Relaxed structures from a DFT study of Mn at the Σ7 (111) twist grain boundary in fcc Cu

They can include metastable forms and reference structures, such as a clean host or a free molecule. Learned potentials proposed many of the starting structures, and made any amorphous part.

A periodic cell (Cu272Mn, net moment 4.1 μB), relaxed in r2SCAN with the first 42 atoms held:
273
Lattice="10.0342 5.7932 0 -10.0342 5.7932 0 0.9193 1.8469 27.0566" pbc="T T T"
Cu -2.649 2.04 0.041
Cu -4.966 2.892 0.038
Cu 1.723 2.892 0.038
Cu -0.711 3.716 0.015
Cu 5.978 3.716 0.015
Cu -7.898 6.226 0.034
Cu -1.209 6.226 0.034
Cu 5.481 6.226 0.034
Cu -5.994 7.833 0.041
Cu 0.696 7.833 0.041
Cu -1.621 8.685 0.038
Cu 2.634 9.509 0.015
Cu -0.296 1.278 0.087
Cu -3.052 4.601 0.088
Cu 3.637 4.601 0.088
Cu -5.489 5.315 0.107
Cu 1.201 5.315 0.107
Cu 7.89 5.315 0.107
Cu -3.64 7.071 0.087
Cu 3.049 7.071 0.087
Cu 0.293 10.394 0.088
Cu 1.228 2.668 24.914
Cu -2.705 5.989 24.91
Cu 3.984 5.988 24.91
Cu -4.551 7.746 24.891
Cu 2.138 7.746 24.891
Cu 8.828 7.746 24.891
Cu -2.117 8.461 24.914
Cu 4.572 8.461 24.914
Cu 0.64 11.782 24.91
Cu 3.565 3.552 24.982
Cu -0.69 4.374 24.962
Cu -5.063 5.232 24.956
Cu 1.626 5.232 24.956
Cu -6.964 6.836 24.963
Cu -0.274 6.836 24.963
Cu 6.415 6.836 24.963
Cu 0.22 9.345 24.982
Cu 6.91 9.345 24.982
Cu -4.034 10.167 24.962
Cu 2.655 10.167 24.962
Cu -1.718 11.024 24.956
Cu 2.634 1.783 2.119
Cu 0.252 2.628 2.111
Cu -2.137 3.431 2.107
Cu 4.553 3.431 2.108
Cu -4.52 4.262 2.134
Cu 2.17 4.262 2.134
Cu -6.938 5.094 2.114
Cu -0.249 5.094 2.115
Cu 6.441 5.094 2.115
Cu -9.314 5.939 2.129
Cu -2.624 5.939 2.13
Cu 4.065 5.939 2.13
Cu -5.02 6.747 2.132
Cu 1.67 6.747 2.133
Cu 8.359 6.747 2.132
Cu -0.71 7.576 2.119
Cu 5.979 7.576 2.119
Cu -3.092 8.422 2.111
Cu 3.597 8.421 2.111
Cu 1.208 9.225 2.107
Cu -1.175 10.055 2.134
Cu 1.202 1.509 4.182
Cu -1.185 2.332 4.18
Cu -3.572 3.155 4.184
Cu 3.118 3.155 4.184
Cu -5.965 3.989 4.182
Cu 0.724 3.989 4.182
Cu -1.668 4.812 4.179
Cu 5.021 4.813 4.179
Cu -4.053 5.642 4.189
Cu 2.636 5.642 4.189
Cu 9.325 5.642 4.188
Cu -6.446 6.467 4.184
Cu 0.243 6.466 4.184
Cu 6.932 6.467 4.184
Cu -2.143 7.301 4.181
Cu 4.547 7.302 4.182
Cu -4.529 8.125 4.18
Cu 2.16 8.125 4.179
Cu -0.227 8.948 4.182
Cu -2.621 9.783 4.182
Cu 1.677 10.606 4.178
Cu -0.232 1.224 6.244
Cu 1.679 2.877 6.245
Cu -0.711 3.706 6.244
Cu -3.1 4.531 6.246
Cu 3.59 4.531 6.246
Cu -5.487 5.36 6.248
Cu 1.202 5.36 6.248
Cu 7.891 5.361 6.246
Cu -7.877 6.188 6.242
Cu -1.189 6.186 6.242
Cu 5.5 6.188 6.242
Cu -3.576 7.017 6.245
Cu 3.112 7.018 6.245
Cu -5.964 7.842 6.246
Cu 0.725 7.841 6.245
Cu 7.414 7.841 6.246
Cu -1.666 8.67 6.243
Cu 5.024 8.671 6.245
Cu -4.056 9.499 6.243
Cu 2.634 9.5 6.243
Cu 0.245 10.324 6.242
Cu 0.24 2.599 8.307
Cu -2.147 3.422 8.312
Cu 4.542 3.422 8.31
Cu -4.533 4.246 8.31
Cu 2.155 4.246 8.309
Cu -6.918 5.081 8.306
Cu -0.231 5.08 8.306
Cu 6.458 5.083 8.303
Cu -2.623 5.905 8.303
Cu 4.066 5.907 8.3
Cu -5.007 6.734 8.311
Cu 1.681 6.735 8.311
Cu 8.371 6.736 8.31
Cu -7.399 7.559 8.307
Cu -0.712 7.557 8.304
Cu 5.978 7.56 8.308
Cu -3.105 8.393 8.305
Cu 3.585 8.393 8.307
Cu 1.198 9.215 8.307
Cu -1.189 10.04 8.303
Cu 0.723 11.699 8.299
Cu 1.189 1.493 10.354
Cu -1.194 2.323 10.384
Cu -3.583 3.129 10.384
Cu 3.105 3.127 10.381
Cu 0.722 3.972 10.373
Cu -1.658 4.8 10.361
Cu 5.03 4.802 10.354
Cu -4.052 5.609 10.365
Cu 2.637 5.609 10.362
Cu -6.427 6.454 10.375
Cu 0.261 6.453 10.371
Cu 6.951 6.457 10.372
Cu -2.158 7.285 10.355
Cu 4.534 7.287 10.358
Cu -4.54 8.113 10.38
Cu 2.153 8.116 10.381
Cu -0.24 8.917 10.369
Cu -2.623 9.768 10.364
Cu 4.069 9.767 10.374
Cu 1.69 10.592 10.353
Cu -0.706 11.402 10.355
Cu -3.036 4.48 12.414
Cu 3.651 4.476 12.409
Cu 7.912 5.33 12.448
Cu -7.878 6.226 12.379
Cu -1.182 6.235 12.381
Cu 5.51 6.229 12.38
Cu -3.621 6.947 12.411
Cu 3.074 6.942 12.405
Cu 9.759 6.942 12.403
Cu -1.717 8.663 12.439
Cu -4.036 9.504 12.433
Cu 0.307 10.26 12.386
Cu 1.629 2.862 12.452
Cu -0.684 3.713 12.453
Cu -5.468 5.327 12.463
Cu 1.222 5.326 12.458
Cu -5.97 7.833 12.474
Cu 0.73 7.833 12.465
Cu 7.411 7.838 12.478
Cu 4.976 8.658 12.456
Cu 2.662 9.504 12.454
Cu -2.673 9.884 14.537
Cu 0.272 1.665 14.635
Cu 2.636 2.408 14.594
Cu -1.747 3.254 14.588
Cu 0.693 4.084 14.566
Cu -3.66 4.967 14.635
Cu 3.028 4.969 14.629
Cu -5.498 6.591 14.589
Cu 1.188 6.583 14.583
Cu 7.867 6.583 14.588
Cu -3.074 7.449 14.648
Cu 3.603 7.452 14.642
Cu -0.71 8.166 14.561
Cu 5.973 8.196 14.601
Cu -5.093 9.058 14.578
Cu 1.588 9.063 14.588
Cu 4.034 9.878 14.571
Cu -0.299 10.796 14.591
Cu -1.233 5.671 14.66
Cu 5.443 5.693 14.663
Cu 2.127 11.49 14.664
Mn -1.221 9.598 16.641
Cu -0.269 3.017 16.666
Cu 2.119 3.808 16.661
Cu -2.192 4.622 16.692
Cu 4.496 4.633 16.689
Cu -6.448 5.474 16.674
Cu 0.234 5.468 16.669
Cu 6.891 5.485 16.672
Cu -4.082 6.308 16.688
Cu 2.617 6.304 16.683
Cu 9.297 6.339 16.677
Cu -8.38 7.129 16.687
Cu -1.689 7.089 16.691
Cu 4.989 7.133 16.692
Cu -6.007 7.947 16.674
Cu 0.719 7.934 16.672
Cu 7.378 7.951 16.679
Cu -3.644 8.786 16.667
Cu 3.077 8.801 16.671
Cu 5.464 9.602 16.667
Cu 1.185 10.445 16.69
Cu 1.167 2.717 18.738
Cu 3.556 3.537 18.745
Cu -0.739 4.376 18.743
Cu 5.953 4.37 18.741
Cu -5.037 5.196 18.745
Cu 1.654 5.198 18.739
Cu 4.042 6.022 18.75
Cu -6.953 6.849 18.745
Cu -0.26 6.854 18.743
Cu -4.568 7.68 18.745
Cu 2.134 7.682 18.744
Cu 8.815 7.691 18.743
Cu 4.516 8.51 18.744
Cu 2.611 10.165 18.748
Cu 0.69 11.816 18.745
Cu -3.134 3.54 18.75
Cu -2.654 6.02 18.754
Cu 6.427 6.855 18.75
Cu -2.185 8.497 18.759
Cu 0.227 9.329 18.764
Cu -1.696 11.004 18.758
Cu -1.696 3.268 20.811
Cu 0.697 4.099 20.806
Cu -3.606 4.92 20.817
Cu 3.085 4.92 20.812
Cu -1.218 5.747 20.811
Cu 5.473 5.744 20.811
Cu -5.525 6.579 20.809
Cu 1.169 6.58 20.807
Cu 7.856 6.587 20.817
Cu -3.136 7.4 20.815
Cu 3.562 7.403 20.806
Cu 10.248 7.406 20.802
Cu -7.436 8.233 20.811
Cu -0.744 8.232 20.818
Cu 5.946 8.233 20.816
Cu -5.042 9.058 20.81
Cu 1.655 9.056 20.821
Cu -2.648 9.891 20.813
Cu 4.042 9.89 20.811
Cu -0.26 10.714 20.819
Cu 2.124 11.537 20.811
Cu -0.247 3 22.861
Cu 2.135 3.829 22.887
Cu -2.164 4.634 22.886
Cu 4.525 4.632 22.884
Cu 0.217 5.478 22.876
Cu 6.906 5.479 22.878
Cu -4.095 6.306 22.868
Cu 2.598 6.307 22.863
Cu -8.387 7.116 22.866
Cu -1.697 7.116 22.869
Cu 4.993 7.115 22.868
Cu -6.011 7.961 22.881
Cu 0.68 7.96 22.883
Cu 7.369 7.963 22.885
Cu -3.593 8.793 22.863
Cu 3.1 8.791 22.866
Cu -1.21 9.623 22.891
Cu 5.48 9.622 22.889
Cu 1.18 10.426 22.887
Cu 3.56 11.271 22.877
Cu -0.747 12.101 22.864

A periodic cell (Cu272Mn, net moment 4.1 μB), relaxed in r2SCAN with the first 42 atoms held:
273
Lattice="10.0342 5.7932 0 -10.0342 5.7932 0 0.9193 1.8469 27.0566" pbc="T T T"
Cu -2.649 2.04 0.041
Cu -4.966 2.892 0.038
Cu 1.723 2.892 0.038
Cu -0.711 3.716 0.015
Cu 5.978 3.716 0.015
Cu -7.898 6.226 0.034
Cu -1.209 6.226 0.034
Cu 5.481 6.226 0.034
Cu -5.994 7.833 0.041
Cu 0.696 7.833 0.041
Cu -1.621 8.685 0.038
Cu 2.634 9.509 0.015
Cu -0.296 1.278 0.087
Cu -3.052 4.601 0.088
Cu 3.637 4.601 0.088
Cu -5.489 5.315 0.107
Cu 1.201 5.315 0.107
Cu 7.89 5.315 0.107
Cu -3.64 7.071 0.087
Cu 3.049 7.071 0.087
Cu 0.293 10.394 0.088
Cu 1.228 2.668 24.914
Cu -2.705 5.989 24.91
Cu 3.984 5.988 24.91
Cu -4.551 7.746 24.891
Cu 2.138 7.746 24.891
Cu 8.828 7.746 24.891
Cu -2.117 8.461 24.914
Cu 4.572 8.461 24.914
Cu 0.64 11.782 24.91
Cu 3.565 3.552 24.982
Cu -0.69 4.374 24.962
Cu -5.063 5.232 24.956
Cu 1.626 5.232 24.956
Cu -6.964 6.836 24.963
Cu -0.274 6.836 24.963
Cu 6.415 6.836 24.963
Cu 0.22 9.345 24.982
Cu 6.91 9.345 24.982
Cu -4.034 10.167 24.962
Cu 2.655 10.167 24.962
Cu -1.718 11.024 24.956
Cu 2.634 1.783 2.12
Cu 0.252 2.627 2.109
Cu -2.136 3.432 2.106
Cu 4.553 3.432 2.109
Cu -4.52 4.263 2.134
Cu 2.17 4.262 2.134
Cu -6.938 5.094 2.115
Cu -0.249 5.094 2.115
Cu 6.44 5.094 2.115
Cu -9.315 5.939 2.13
Cu -2.625 5.939 2.13
Cu 4.065 5.939 2.13
Cu -5.021 6.748 2.133
Cu 1.669 6.747 2.132
Cu 8.357 6.748 2.131
Cu -0.711 7.576 2.119
Cu 5.979 7.577 2.119
Cu -3.093 8.421 2.112
Cu 3.597 8.422 2.11
Cu 1.207 9.225 2.107
Cu -1.176 10.055 2.134
Cu 1.201 1.508 4.182
Cu -1.185 2.333 4.179
Cu -3.57 3.158 4.179
Cu 3.117 3.155 4.185
Cu -5.966 3.991 4.181
Cu 0.723 3.986 4.178
Cu -1.668 4.814 4.179
Cu 5.02 4.813 4.181
Cu -4.054 5.644 4.191
Cu 2.635 5.642 4.189
Cu 9.321 5.644 4.185
Cu -6.447 6.467 4.186
Cu 0.243 6.467 4.183
Cu 6.93 6.468 4.185
Cu -2.143 7.303 4.184
Cu 4.546 7.303 4.181
Cu -4.53 8.126 4.183
Cu 2.159 8.126 4.177
Cu -0.229 8.949 4.182
Cu -2.623 9.783 4.184
Cu 1.675 10.607 4.178
Cu -0.234 1.225 6.243
Cu 1.678 2.875 6.246
Cu -0.712 3.706 6.242
Cu -3.098 4.534 6.246
Cu 3.588 4.531 6.25
Cu 1.199 5.353 6.239
Cu 7.887 5.362 6.248
Cu -7.879 6.186 6.245
Cu -1.188 6.19 6.245
Cu 5.497 6.189 6.246
Cu -3.577 7.019 6.249
Cu 3.112 7.017 6.241
Cu 0.723 7.842 6.242
Cu 7.413 7.844 6.245
Cu -1.667 8.672 6.248
Cu 5.03 8.674 6.236
Cu -4.059 9.501 6.248
Cu 2.633 9.501 6.239
Cu 0.238 10.33 6.236
Cu -5.488 5.361 6.251
Cu -5.966 7.841 6.25
Cu 0.237 2.6 8.306
Cu -2.148 3.424 8.31
Cu 4.539 3.423 8.316
Cu -4.529 4.25 8.309
Cu 2.153 4.241 8.31
Cu -6.922 5.078 8.312
Cu -0.235 5.077 8.306
Cu 6.454 5.084 8.31
Cu -2.621 5.91 8.304
Cu 4.061 5.908 8.309
Cu -5.009 6.735 8.316
Cu 1.675 6.721 8.296
Cu 8.368 6.738 8.31
Cu -7.402 7.556 8.312
Cu -0.709 7.562 8.314
Cu 5.983 7.561 8.307
Cu -3.106 8.395 8.312
Cu 3.599 8.396 8.291
Cu 1.187 9.228 8.294
Cu -1.196 10.045 8.309
Cu 0.717 11.705 8.3
Cu 1.183 1.508 10.36
Cu -1.198 2.323 10.385
Cu -3.585 3.124 10.383
Cu 3.104 3.116 10.387
Cu 0.714 3.974 10.374
Cu -1.672 4.792 10.362
Cu 5.027 4.795 10.367
Cu -4.045 5.618 10.367
Cu 2.636 5.583 10.374
Cu 0.232 6.44 10.38
Cu -6.426 6.457 10.383
Cu 6.961 6.451 10.378
Cu -2.163 7.291 10.364
Cu 4.559 7.271 10.362
Cu -4.542 8.116 10.39
Mn 2.152 8.117 10.409
Cu -0.27 8.934 10.386
Cu -2.636 9.771 10.379
Cu 4.089 9.783 10.38
Cu 1.684 10.628 10.362
Cu -0.709 11.408 10.362
Cu -3.05 4.471 12.415
Cu 3.653 4.464 12.421
Cu -7.88 6.247 12.391
Cu -1.203 6.226 12.388
Cu 5.515 6.221 12.388
Cu -3.626 6.945 12.415
Cu 9.754 6.947 12.408
Cu 0.307 10.268 12.408
Cu 1.625 2.872 12.459
Cu -0.691 3.715 12.453
Cu -5.467 5.33 12.472
Cu 1.212 5.331 12.466
Cu 7.915 5.324 12.464
Cu 3.082 6.912 12.452
Cu -5.968 7.834 12.485
Cu 0.7 7.83 12.515
Cu 7.407 7.835 12.48
Cu -1.721 8.655 12.468
Cu 4.96 8.65 12.458
Cu -4.028 9.503 12.459
Cu 2.66 9.537 12.492
Cu 0.271 1.647 14.643
Cu 2.633 2.401 14.6
Cu -1.743 3.259 14.59
Cu 0.692 4.079 14.572
Cu -3.653 4.969 14.639
Cu 3.032 4.97 14.641
Cu -5.503 6.586 14.596
Cu 1.187 6.582 14.606
Cu 7.875 6.585 14.59
Cu -3.076 7.445 14.647
Cu -0.717 8.197 14.619
Cu 5.979 8.197 14.6
Cu 1.599 9.049 14.608
Cu -5.089 9.055 14.594
Cu -2.655 9.877 14.576
Cu 4.045 9.878 14.588
Cu -0.313 10.758 14.633
Cu -1.224 5.686 14.672
Cu 5.455 5.689 14.672
Cu 3.613 7.454 14.67
Cu 2.119 11.473 14.67
Cu -0.268 3.002 16.669
Cu 2.122 3.806 16.667
Cu -2.186 4.634 16.695
Cu 4.503 4.635 16.698
Cu -6.458 5.47 16.68
Cu 0.232 5.465 16.68
Cu 6.921 5.469 16.676
Cu -4.081 6.311 16.689
Cu 2.61 6.311 16.696
Cu 9.299 6.311 16.685
Cu -8.376 7.123 16.693
Cu -1.688 7.12 16.699
Cu 5.006 7.124 16.7
Cu 0.695 7.948 16.689
Cu 7.387 7.949 16.678
Cu -5.994 7.951 16.679
Cu -3.613 8.797 16.672
Cu 3.076 8.8 16.685
Cu -1.223 9.602 16.671
Cu 5.469 9.599 16.671
Cu 1.157 10.43 16.697
Cu 1.171 2.716 18.742
Cu -3.13 3.537 18.75
Cu 3.558 3.538 18.749
Cu -0.737 4.369 18.746
Cu 5.953 4.371 18.747
Cu -5.034 5.196 18.745
Cu 1.656 5.196 18.745
Cu 6.433 6.85 18.75
Cu -6.947 6.851 18.749
Cu -4.56 7.684 18.744
Cu 8.819 7.684 18.743
Cu -2.174 8.509 18.743
Cu 4.517 8.509 18.747
Cu -1.689 10.99 18.744
Cu -2.65 6.022 18.754
Cu 4.042 6.024 18.755
Cu -0.258 6.848 18.752
Cu 2.129 7.683 18.751
Cu 0.213 9.331 18.752
Cu 2.607 10.166 18.75
Cu 0.696 11.818 18.752
Cu -1.695 3.264 20.813
Cu 0.699 4.097 20.809
Cu -3.604 4.919 20.816
Cu 3.086 4.92 20.816
Cu -1.217 5.743 20.814
Cu 5.473 5.744 20.814
Cu -5.52 6.579 20.809
Cu 1.17 6.578 20.812
Cu 7.86 6.579 20.809
Cu -3.129 7.404 20.806
Cu 3.561 7.404 20.809
Cu 10.25 7.405 20.805
Cu -7.433 8.232 20.814
Cu -0.744 8.232 20.815
Cu 5.947 8.232 20.815
Cu -5.04 9.057 20.812
Cu 1.649 9.057 20.815
Cu -2.645 9.891 20.809
Cu 4.043 9.891 20.811
Cu -0.259 10.713 20.815
Cu 2.128 11.539 20.814
Cu -0.246 2.999 22.862
Cu 2.136 3.829 22.889
Cu -2.164 4.632 22.886
Cu 4.526 4.632 22.886
Cu 0.217 5.477 22.878
Cu 6.907 5.478 22.877
Cu -4.092 6.307 22.864
Cu 2.598 6.307 22.865
Cu -8.386 7.116 22.868
Cu -1.696 7.116 22.868
Cu 4.994 7.116 22.869
Cu -6.009 7.96 22.882
Cu 0.68 7.96 22.882
Cu 7.37 7.96 22.882
Cu -3.591 8.792 22.862
Cu 3.098 8.793 22.864
Cu -1.209 9.622 22.889
Cu 5.48 9.622 22.889
Cu 1.181 10.426 22.887
Cu 3.562 11.271 22.878
Cu -0.747 12.1 22.864

A periodic cell (Cu272Mn, net moment 4.1 μB), relaxed in r2SCAN with the first 42 atoms held:
273
Lattice="10.0342 5.7932 0 -10.0342 5.7932 0 0.9193 1.8469 27.0566" pbc="T T T"
Cu -2.649 2.04 0.041
Cu -4.966 2.892 0.038
Cu 1.723 2.892 0.038
Cu -0.711 3.716 0.015
Cu 5.978 3.716 0.015
Cu -7.898 6.226 0.034
Cu -1.209 6.226 0.034
Cu 5.481 6.226 0.034
Cu -5.994 7.833 0.041
Cu 0.696 7.833 0.041
Cu -1.621 8.685 0.038
Cu 2.634 9.509 0.015
Cu -0.296 1.278 0.087
Cu -3.052 4.601 0.088
Cu 3.637 4.601 0.088
Cu -5.489 5.315 0.107
Cu 1.201 5.315 0.107
Cu 7.89 5.315 0.107
Cu -3.64 7.071 0.087
Cu 3.049 7.071 0.087
Cu 0.293 10.394 0.088
Cu 1.228 2.668 24.914
Cu -2.705 5.989 24.91
Cu 3.984 5.988 24.91
Cu -4.551 7.746 24.891
Cu 2.138 7.746 24.891
Cu 8.828 7.746 24.891
Cu -2.117 8.461 24.914
Cu 4.572 8.461 24.914
Cu 0.64 11.782 24.91
Cu 3.565 3.552 24.982
Cu -0.69 4.374 24.962
Cu -5.063 5.232 24.956
Cu 1.626 5.232 24.956
Cu -6.964 6.836 24.963
Cu -0.274 6.836 24.963
Cu 6.415 6.836 24.963
Cu 0.22 9.345 24.982
Cu 6.91 9.345 24.982
Cu -4.034 10.167 24.962
Cu 2.655 10.167 24.962
Cu -1.718 11.024 24.956
Cu 2.636 1.787 2.119
Cu 0.253 2.632 2.11
Cu -2.136 3.436 2.108
Cu 4.554 3.435 2.108
Cu -4.518 4.266 2.134
Cu 2.171 4.266 2.133
Cu -6.936 5.098 2.115
Cu -0.247 5.098 2.115
Cu 6.442 5.098 2.115
Cu -9.312 5.943 2.129
Cu -2.623 5.943 2.129
Cu 4.067 5.943 2.13
Cu -5.019 6.751 2.132
Cu 1.671 6.75 2.133
Cu 8.36 6.751 2.133
Cu -0.709 7.58 2.119
Cu 5.981 7.58 2.119
Cu -3.091 8.426 2.111
Cu 3.598 8.425 2.11
Cu 1.209 9.229 2.107
Cu -1.173 10.059 2.134
Cu 1.204 1.516 4.181
Cu -1.182 2.34 4.18
Cu -3.569 3.163 4.183
Cu 3.12 3.163 4.182
Cu -5.963 3.996 4.181
Cu 0.726 3.997 4.181
Cu -1.666 4.821 4.179
Cu 5.024 4.82 4.18
Cu -4.051 5.65 4.188
Cu 2.638 5.649 4.189
Cu 9.328 5.65 4.189
Cu -6.444 6.475 4.183
Cu 0.246 6.474 4.184
Cu 6.935 6.474 4.185
Cu -2.139 7.31 4.182
Cu 4.549 7.309 4.182
Cu -4.526 8.133 4.179
Cu 2.163 8.133 4.179
Cu -0.224 8.956 4.183
Cu -2.618 9.79 4.182
Cu 1.679 10.613 4.178
Cu -0.228 1.236 6.244
Cu -2.616 2.06 6.247
Cu 1.682 2.889 6.244
Cu -0.708 3.718 6.244
Cu -3.095 4.542 6.245
Cu 3.594 4.541 6.245
Cu -5.483 5.372 6.245
Cu 1.205 5.371 6.247
Cu 7.896 5.372 6.248
Cu -7.874 6.199 6.24
Cu -1.184 6.199 6.243
Cu 5.505 6.199 6.243
Cu -3.571 7.029 6.244
Cu 3.117 7.027 6.244
Cu -5.96 7.853 6.244
Cu 0.729 7.853 6.246
Cu -1.661 8.682 6.245
Cu 5.028 8.682 6.244
Cu -4.051 9.511 6.244
Cu 2.637 9.51 6.242
Cu 0.249 10.335 6.245
Cu 0.245 2.615 8.306
Cu -2.141 3.438 8.312
Cu 4.548 3.438 8.31
Cu -4.528 4.261 8.306
Cu 2.16 4.261 8.308
Cu -6.914 5.096 8.301
Cu -0.225 5.097 8.308
Cu 6.465 5.096 8.307
Cu -2.616 5.921 8.302
Cu 4.072 5.919 8.3
Cu 1.686 6.749 8.311
Cu -5 6.75 8.306
Cu 8.376 6.751 8.311
Cu -7.394 7.575 8.304
Cu -0.704 7.574 8.309
Cu 5.984 7.574 8.308
Cu -3.097 8.408 8.307
Cu 3.59 8.406 8.304
Cu 1.203 9.231 8.309
Cu -1.183 10.054 8.309
Cu 0.728 11.715 8.298
Cu 1.196 1.514 10.35
Cu -1.188 2.341 10.383
Cu -3.576 3.146 10.38
Cu 3.111 3.148 10.377
Cu 0.728 3.991 10.374
Cu -1.65 4.82 10.363
Cu 5.039 4.82 10.359
Cu -4.044 5.626 10.359
Cu 2.643 5.627 10.362
Cu -6.416 6.474 10.363
Cu 0.268 6.472 10.379
Cu 6.959 6.473 10.376
Cu -2.147 7.304 10.357
Cu 4.54 7.301 10.352
Cu -4.531 8.135 10.378
Cu 2.154 8.133 10.379
Cu -0.232 8.939 10.383
Cu -2.615 9.784 10.373
Cu 4.072 9.782 10.365
Cu 1.694 10.613 10.353
Cu -0.7 11.42 10.359
Cu -3.029 4.5 12.414
Cu 3.661 4.506 12.408
Cu -5.461 5.339 12.445
Cu -7.854 6.259 12.361
Cu -1.178 6.254 12.39
Cu 5.516 6.255 12.385
Cu -3.617 6.969 12.398
Cu 3.074 6.971 12.397
Cu 9.772 6.966 12.397
Cu 4.987 8.674 12.438
Cu -4.025 9.527 12.45
Cu 2.662 9.525 12.442
Cu 0.321 10.297 12.409
Cu 1.639 2.888 12.454
Cu -0.681 3.733 12.456
Cu 1.229 5.341 12.463
Cu 7.922 5.342 12.459
Cu -5.962 7.863 12.462
Cu 0.728 7.853 12.479
Cu 7.422 7.853 12.475
Cu -1.705 8.68 12.455
Cu 4.031 9.844 14.538
Cu 0.243 1.639 14.645
Cu 2.622 2.369 14.597
Cu -1.755 3.249 14.587
Cu 0.685 4.067 14.57
Cu -3.675 4.947 14.641
Cu 3.018 4.938 14.634
Cu -5.493 6.59 14.553
Cu 1.178 6.572 14.591
Cu 7.858 6.575 14.587
Cu -3.074 7.43 14.641
Cu 3.606 7.412 14.645
Cu -0.716 8.177 14.597
Cu 5.967 8.17 14.588
Cu -5.094 9.044 14.58
Cu 1.601 9.036 14.585
Cu -2.663 9.862 14.565
Cu -0.342 10.737 14.629
Cu 2.063 11.457 14.619
Cu -1.241 5.666 14.662
Cu 5.448 5.663 14.656
Cu -0.286 2.998 16.67
Cu 2.109 3.793 16.666
Cu -2.191 4.625 16.695
Cu 4.497 4.635 16.69
Mn -6.468 5.459 16.651
Cu 0.223 5.455 16.674
Cu 6.912 5.454 16.669
Cu -4.061 6.313 16.685
Cu 2.598 6.282 16.686
Cu 9.285 6.293 16.682
Cu -8.41 7.124 16.688
Cu -1.681 7.112 16.691
Cu 5 7.105 16.688
Cu 0.69 7.932 16.678
Cu 7.386 7.93 16.674
Cu -6 7.969 16.673
Cu -3.623 8.788 16.664
Cu 3.068 8.751 16.668
Cu -1.243 9.581 16.663
Cu 5.482 9.567 16.663
Cu 1.127 10.402 16.684
Cu 1.163 2.71 18.744
Cu -3.13 3.524 18.75
Cu 3.55 3.535 18.749
Cu -0.741 4.361 18.747
Cu 5.945 4.361 18.741
Cu 1.648 5.187 18.744
Cu 4.035 6.018 18.75
Cu -0.265 6.838 18.749
Cu 6.427 6.84 18.744
Cu -4.57 7.672 18.739
Cu 2.12 7.668 18.746
Cu 8.816 7.671 18.741
Cu -2.184 8.496 18.739
Cu 4.509 8.502 18.737
Cu 0.202 9.316 18.747
Cu -1.695 10.978 18.739
Cu 0.693 11.804 18.745
Cu -5.025 5.183 18.761
Cu -2.65 6.013 18.754
Cu -6.959 6.854 18.765
Cu 2.592 10.142 18.762
Cu -1.697 3.255 20.812
Cu 0.696 4.091 20.81
Cu -3.601 4.911 20.825
Cu 3.082 4.917 20.815
Cu -1.221 5.736 20.815
Cu 5.469 5.739 20.81
Cu -5.524 6.573 20.813
Cu 1.164 6.572 20.81
Cu 7.856 6.571 20.806
Cu -3.135 7.397 20.804
Cu 3.557 7.4 20.804
Cu 10.248 7.396 20.803
Cu -7.438 8.233 20.823
Cu -0.751 8.224 20.813
Cu 5.943 8.225 20.812
Cu 1.639 9.045 20.822
Cu -5.046 9.051 20.81
Cu -2.652 9.883 20.805
Cu 4.04 9.883 20.813
Cu -0.263 10.706 20.812
Cu 2.123 11.53 20.817
Cu -0.247 2.995 22.861
Cu 2.134 3.829 22.892
Cu -2.163 4.627 22.89
Cu 4.524 4.63 22.885
Cu 0.215 5.473 22.877
Cu 6.904 5.474 22.875
Cu -4.093 6.303 22.865
Cu 2.596 6.305 22.863
Cu -8.388 7.112 22.869
Cu -1.7 7.112 22.868
Cu 4.991 7.112 22.867
Cu -6.011 7.957 22.883
Cu 0.675 7.955 22.886
Cu 7.368 7.955 22.881
Cu -3.594 8.789 22.861
Cu 3.096 8.789 22.863
Cu -1.213 9.618 22.887
Cu 5.478 9.618 22.89
Cu 1.177 10.422 22.887
Cu 3.56 11.267 22.879
Cu -0.749 12.096 22.862
